Relaxed point defects in La9Ni5O19 (Fmm2)

Each is one defect in a periodic cell, named by the atoms that it adds and removes. Nearby atoms may have rearranged, and its site needn't be the most stable one. Unless it was free, the lattice is the bulk crystal's, which may come from another functional.

One interstitial Si atom (La36Ni20O76Si, net moment 2 μB), relaxed in r2SCAN+U with the lattice free:
133
Lattice="10.9113 0.0055 -0.0114 0.0127 0.0157 -12.3927 -16.3791 13.9683 18.588" pbc="T T T"
O -2.561 2.289 -7.273
O 2.857 2.258 -7.283
La -0.043 2.636 -6.835
La 5.416 2.697 -6.834
La 8.271 0.049 -6.441
O -4.079 4.158 -5.377
O 4.127 4.081 -5.268
O 1.401 4.178 -5.321
O -1.325 4.053 -5.203
Si 5.483 0.038 -5.081
O 6.574 1.429 -4.963
O 1.197 1.496 -4.953
Ni 2.733 2.741 -4.974
Ni 10.835 0.014 -4.874
Ni -2.782 2.744 -4.889
O 4.209 1.151 -4.793
O 9.336 1.233 -4.399
La 2.706 5.572 -3.352
La 0.038 2.913 -3.344
La 5.418 2.933 -3.312
La -2.771 5.581 -3.341
O 2.701 3.2 -2.885
O -5.472 5.335 -2.876
O 0.032 5.335 -2.873
O -2.979 3.253 -2.846
O -0.056 2.347 -1.085
O 5.321 2.299 -1.087
O -2.698 5.955 -1.07
O 2.745 5.964 -1.073
O -0.011 8.118 -1.06
O -5.495 8.081 -1.048
La -2.72 2.494 -0.633
La 2.728 2.503 -0.596
La -2.753 8.331 -0.551
La -5.493 5.651 -0.533
La -0.022 5.66 -0.543
La -8.201 8.342 -0.542
O -4.088 4.138 0.849
O -1.396 4.148 0.931
O 1.343 4.192 0.895
O -9.623 9.947 0.892
O -6.848 9.882 0.947
O -4.11 9.851 0.91
O -1.383 9.859 0.911
O 4.08 4.184 0.973
Ni -2.745 5.576 1.07
Ni 2.709 5.601 1.087
Ni -5.478 8.431 1.088
Ni -0.019 8.448 1.088
O 6.926 1.383 1.225
Ni -0.026 2.783 1.203
Ni 5.46 2.78 1.225
O -1.489 1.37 1.316
O 1.408 1.47 1.33
O -6.84 7.02 1.292
O -4.113 7 1.264
O -1.376 7.008 1.273
O 1.356 7.046 1.26
O 4.015 1.456 1.415
La -2.744 2.905 2.794
La 2.68 2.916 2.8
La -5.459 5.581 2.842
La -0.011 5.583 2.837
La -2.738 8.412 2.845
La -8.208 8.419 2.868
La -10.953 11.078 2.909
La -5.393 11.059 2.863
O 0.034 3.24 3.345
O 5.608 3.241 3.335
O -2.754 5.338 3.311
O 2.673 5.362 3.318
O -5.459 8.655 3.329
O -0.03 8.653 3.321
O -8.36 10.768 3.348
O -2.718 10.792 3.318
O -5.548 5.887 5.137
O -0.082 5.889 5.14
O -2.76 8.038 5.13
O -8.192 8.051 5.139
O -5.454 11.609 5.124
O -10.999 11.64 5.15
La -2.711 5.64 5.643
La 2.721 5.667 5.639
La -8.193 11.432 5.606
La -2.749 11.46 5.613
La -5.468 8.329 5.664
La -0.035 8.333 5.658
La -11.012 13.974 6.194
O -9.547 9.836 7.095
O -6.856 9.824 7.134
O -1.382 9.787 7.145
O -4.121 9.799 7.155
Ni -5.478 5.543 7.277
Ni -0.018 5.538 7.289
Ni -8.209 8.399 7.289
Ni -2.757 8.381 7.296
Ni -10.922 11.194 7.427
Ni -5.495 11.2 7.439
O -1.401 6.94 7.473
O -6.856 6.957 7.49
O -4.13 6.968 7.463
O 1.326 6.99 7.451
O -9.451 12.597 7.465
O -6.96 12.591 7.507
Ni -13.672 13.979 7.506
O -12.367 12.509 7.606
O -4.065 12.523 7.563
Ni -8.205 13.98 7.621
La -5.498 8.401 9.049
La -0.024 8.388 9.032
La -8.213 11.081 9.025
La -2.776 11.06 9
O -2.764 8.615 9.521
O -8.216 8.654 9.525
O -10.849 10.731 9.527
O -5.53 10.75 9.584
O -13.595 11.684 11.317
O -8.199 11.705 11.393
La -10.976 11.286 11.733
O -5.697 13.969 11.705
La -5.531 11.369 11.804
O -10.743 13.867 11.833
La -13.779 13.954 12.312
Ni -2.725 11.23 13.608
Ni -8.257 11.236 13.678
O -4.208 12.535 13.678
O -12.008 12.645 13.674
O -6.92 12.605 14.071
O -9.639 13.036 14.213
Ni -8.003 13.768 15.311
O -8.025 13.956 17.199
O -13.656 13.95 17.866
La -5.48 13.96 18.546
